Relaxed structures: P-4m2 AlInAs2(112) [zincblende (110)] on Fm-3m KI(100)

3 cells of AlInAs2(112) on 6 of KI(100), with [20-1] along [011]; the film is strained by +3.6% and −2.4% in the plane and −0.4% along its normal. The learned potential PET-MAD placed the film on the substrate, for up to three pairs of terminations. DFT then relaxed up to 6 Å on each side of the interface, with the rest of the substrate held and the rest of the film rigid, and the same atoms of each slab alone.

The interface (33 Al, 66 As, 36 I, 33 In and 36 K atoms), relaxed in r2SCAN+rVV10:
204
Lattice="9.9177 0 0 0 14.8766 0 0 0 56" pbc="T T F"
I 0.001 0.001 6.978
I 4.96 0.001 6.978
K 2.482 2.482 7.012
K 7.441 2.482 7.012
I 0.001 4.96 6.978
I 4.96 4.96 6.978
K 2.482 7.44 7.012
K 7.441 7.44 7.012
I 0.001 9.918 6.978
I 4.96 9.918 6.978
K 2.482 12.399 7.012
K 7.441 12.399 7.012
K 0.012 0.009 10.484
K 4.971 0.009 10.484
I 2.476 2.48 10.5
I 7.435 2.48 10.5
K 0.012 4.968 10.484
K 4.971 4.968 10.484
I 2.476 7.439 10.5
I 7.435 7.439 10.5
K 0.012 9.927 10.484
K 4.971 9.927 10.484
I 2.476 12.398 10.5
I 7.435 12.398 10.5
I 0 0 13.998
I 4.959 0 13.998
K 2.479 2.479 13.998
K 7.438 2.479 13.998
I 0 4.959 13.998
I 4.959 4.959 13.998
K 2.479 7.438 13.998
K 7.438 7.438 13.998
I 0 9.918 13.998
I 4.959 9.918 13.998
K 2.479 12.397 13.998
K 7.438 12.397 13.998
K 0 0 17.504
K 4.959 0 17.504
I 2.479 2.479 17.504
I 7.438 2.479 17.504
K 0 4.959 17.504
K 4.959 4.959 17.504
I 2.479 7.438 17.504
I 7.438 7.438 17.504
K 0 9.918 17.504
K 4.959 9.918 17.504
I 2.479 12.397 17.504
I 7.438 12.397 17.504
K 2.509 7.483 20.937
K 2.468 12.363 20.939
K 2.471 2.478 20.982
K 7.452 2.48 20.95
I 5.01 9.947 21.035
I 9.869 9.889 20.955
K 7.464 12.436 21.033
I 0.039 0.03 21.061
I 4.931 0.021 21.062
I 4.921 4.919 21.06
I 0.036 4.963 21.093
K 7.403 7.409 21.084
I 7.488 2.487 24.333
I 2.532 7.526 24.324
I 2.42 12.349 24.317
K 9.903 9.851 24.398
K 4.973 4.955 24.588
K 9.916 5.102 24.624
K 4.99 10.046 24.621
I 7.591 12.457 24.57
K 4.982 14.81 24.567
K 0.037 0.043 24.671
I 7.308 7.435 24.697
I 2.574 2.536 25.44
As 9.7 8.946 27.747
As 6.359 3.995 27.754
As 3.085 13.938 27.754
As 9.37 1.451 27.948
As 2.777 6.417 27.943
As 6.024 11.372 27.976
In 2.058 1.439 28.224
In 8.569 11.209 28.422
In 5.306 6.257 28.503
Al 8.602 3.665 28.57
Al 2.034 8.655 28.564
Al 5.3 13.611 28.619
In 5.524 2.854 30.005
As 9.704 5.282 30.029
In 8.856 7.803 29.993
In 2.252 12.798 29.983
As 6.406 0.341 30.065
Al 8.855 0.366 30.077
Al 2.245 5.32 30.086
As 3.073 10.26 30.063
Al 5.513 10.284 30.113
As 2.93 2.926 30.199
As 9.564 12.843 30.201
As 6.263 7.902 30.257
As 9.693 1.56 32.098
As 3.076 6.522 32.105
As 6.388 11.486 32.108
Al 2.227 1.595 32.182
As 6.223 4.131 32.239
In 8.829 4.066 32.213
Al 5.53 6.541 32.213
In 2.208 9.024 32.223
As 9.523 9.091 32.233
Al 8.844 11.512 32.191
In 5.513 13.989 32.221
As 2.908 14.055 32.24
As 3.078 2.807 34.168
Al 5.523 2.855 34.245
As 6.384 7.765 34.168
Al 8.829 7.814 34.245
As 9.69 12.724 34.168
Al 2.217 12.773 34.245
In 8.842 0.355 34.264
As 6.244 0.453 34.34
In 2.23 5.314 34.264
As 9.55 5.412 34.34
In 5.536 10.273 34.264
As 2.938 10.371 34.34
As 6.372 4.056 36.237
As 9.677 9.014 36.237
As 3.066 13.973 36.237
In 2.218 1.604 36.332
Al 8.817 4.104 36.313
In 5.524 6.563 36.332
Al 2.205 9.063 36.313
In 8.829 11.522 36.332
Al 5.511 14.022 36.313
As 9.537 1.702 36.408
As 2.925 6.661 36.408
As 6.231 11.62 36.408
As 6.359 0.346 38.305
As 9.665 5.304 38.305
As 3.053 10.263 38.305
Al 8.804 0.394 38.382
In 5.511 2.853 38.4
Al 2.193 5.353 38.382
In 8.817 7.812 38.4
Al 5.498 10.312 38.382
In 2.205 12.771 38.4
As 2.913 2.951 38.477
As 6.219 7.91 38.477
As 9.525 12.869 38.477
Al 2.18 1.643 40.45
As 9.653 1.595 40.373
As 3.041 6.553 40.373
Al 5.486 6.602 40.45
As 6.347 11.512 40.373
Al 8.792 11.561 40.45
In 8.805 4.102 40.469
As 6.207 4.2 40.545
In 2.193 9.061 40.469
As 9.513 9.159 40.545
In 5.499 14.02 40.469
As 2.901 14.118 40.545
As 3.029 2.843 42.442
As 6.335 7.802 42.442
As 9.641 12.761 42.442
In 8.793 0.392 42.537
Al 5.474 2.892 42.518
In 2.181 5.351 42.537
Al 8.78 7.851 42.518
In 5.487 10.31 42.537
Al 2.168 12.809 42.518
As 6.195 0.49 42.613
As 9.501 5.449 42.613
As 2.889 10.408 42.613
As 6.305 4.057 44.532
As 9.611 9.016 44.532
As 2.999 13.975 44.532
In 2.175 1.613 44.581
Al 8.758 4.131 44.561
In 5.48 6.572 44.581
Al 2.146 9.09 44.561
In 8.786 11.531 44.581
Al 5.452 14.049 44.561
As 9.487 1.724 44.693
As 2.875 6.683 44.693
As 6.181 11.642 44.693
As 6.315 0.402 46.537
As 9.621 5.361 46.537
As 3.009 10.319 46.537
Al 8.756 0.436 46.711
As 2.856 2.992 46.739
Al 2.144 5.395 46.711
As 6.161 7.951 46.739
Al 5.45 10.354 46.711
As 9.467 12.91 46.739
In 5.455 2.913 46.782
In 8.761 7.872 46.782
In 2.149 12.831 46.782
Al 1.874 1.333 48.225
Al 5.18 6.292 48.225
Al 8.486 11.25 48.225
In 8.548 3.765 48.271
In 1.936 8.724 48.271
In 5.242 13.683 48.271
As 9.466 1.398 48.862
As 2.854 6.357 48.862
As 6.16 11.316 48.862
As 6.107 4.189 49.024
As 9.413 9.148 49.024
As 2.801 14.107 49.024

The strained slab of P-4m2 AlInAs2(112) [zincblende (110)] alone (33 Al, 66 As and 33 In atoms), relaxed in r2SCAN+rVV10:
132
Lattice="9.9177 0 0 0 14.8766 0 0 0 34.56" pbc="T T F"
As 6.371 3.981 6.634
As 9.677 8.939 6.634
As 3.065 13.898 6.634
As 9.38 1.476 6.816
As 2.768 6.435 6.816
As 6.074 11.394 6.816
In 1.981 1.267 7.39
In 5.287 6.226 7.39
In 8.593 11.185 7.389
Al 8.617 3.696 7.47
Al 2.005 8.655 7.47
Al 5.311 13.614 7.47
As 6.388 0.338 8.95
In 5.551 2.86 8.895
In 8.857 7.818 8.895
In 2.245 12.777 8.895
Al 8.834 0.376 8.956
Al 2.222 5.335 8.956
As 9.693 5.297 8.95
As 3.082 10.256 8.95
Al 5.528 10.294 8.956
As 2.951 2.941 9.128
As 6.257 7.9 9.128
As 9.563 12.859 9.128
As 9.684 1.561 10.986
As 3.072 6.52 10.986
As 6.378 11.479 10.986
Al 2.221 1.599 11.1
As 6.218 4.144 11.135
In 8.824 4.069 11.118
Al 5.527 6.558 11.1
In 2.212 9.028 11.118
As 9.524 9.103 11.135
Al 8.832 11.517 11.1
In 5.518 13.987 11.118
As 2.912 14.062 11.135
As 3.067 2.818 13.065
Al 5.513 2.867 13.141
As 6.373 7.777 13.065
Al 8.819 7.826 13.141
As 9.679 12.736 13.065
Al 2.207 12.784 13.141
In 8.831 0.367 13.16
As 6.233 0.465 13.236
In 2.22 5.326 13.16
As 9.539 5.424 13.236
In 5.525 10.285 13.16
As 2.927 10.383 13.236
As 6.361 4.067 15.133
As 9.667 9.026 15.133
As 3.055 13.985 15.133
In 2.207 1.616 15.228
Al 8.806 4.116 15.21
In 5.513 6.575 15.228
Al 2.195 9.075 15.21
In 8.819 11.534 15.228
Al 5.5 14.033 15.21
As 9.527 1.714 15.305
As 2.915 6.673 15.305
As 6.221 11.632 15.305
As 6.349 0.357 17.201
As 9.655 5.316 17.201
As 3.043 10.275 17.201
Al 8.794 0.406 17.278
In 5.501 2.865 17.297
Al 2.182 5.365 17.278
In 8.807 7.824 17.297
Al 5.488 10.323 17.278
In 2.195 12.783 17.297
As 2.903 2.963 17.373
As 6.209 7.922 17.373
As 9.515 12.881 17.373
As 9.643 1.606 19.27
Al 2.17 1.655 19.346
As 3.031 6.565 19.27
Al 5.476 6.614 19.346
As 6.337 11.524 19.27
Al 8.782 11.572 19.346
In 8.794 4.114 19.365
As 6.196 4.212 19.441
In 2.183 9.073 19.365
As 9.502 9.171 19.441
In 5.489 14.031 19.365
As 2.891 14.129 19.441
As 3.018 2.855 21.338
As 6.324 7.814 21.338
As 9.63 12.773 21.338
In 8.782 0.404 21.433
Al 5.464 2.904 21.415
In 2.17 5.363 21.433
Al 8.77 7.862 21.415
In 5.476 10.322 21.433
Al 2.158 12.821 21.415
As 6.184 0.502 21.51
As 9.49 5.461 21.51
As 2.878 10.42 21.51
As 6.295 4.069 23.429
As 9.601 9.028 23.429
As 2.989 13.987 23.429
In 2.164 1.625 23.477
Al 8.747 4.143 23.457
In 5.47 6.584 23.477
Al 2.135 9.102 23.457
In 8.776 11.543 23.477
Al 5.441 14.06 23.457
As 9.477 1.736 23.589
As 2.865 6.695 23.589
As 6.171 11.654 23.589
As 6.305 0.413 25.433
As 9.611 5.372 25.433
As 2.999 10.331 25.433
Al 8.746 0.448 25.608
As 2.845 3.004 25.635
Al 2.134 5.407 25.608
As 6.151 7.963 25.635
Al 5.44 10.366 25.608
As 9.457 12.922 25.635
In 5.444 2.925 25.678
In 8.75 7.884 25.678
In 2.139 12.842 25.678
Al 1.864 1.345 27.121
Al 5.17 6.303 27.121
Al 8.475 11.262 27.121
In 8.538 3.777 27.167
In 1.926 8.736 27.167
In 5.232 13.695 27.167
As 9.456 1.41 27.758
As 2.844 6.369 27.758
As 6.15 11.328 27.758
As 6.096 4.201 27.92
As 9.402 9.16 27.92
As 2.79 14.119 27.92
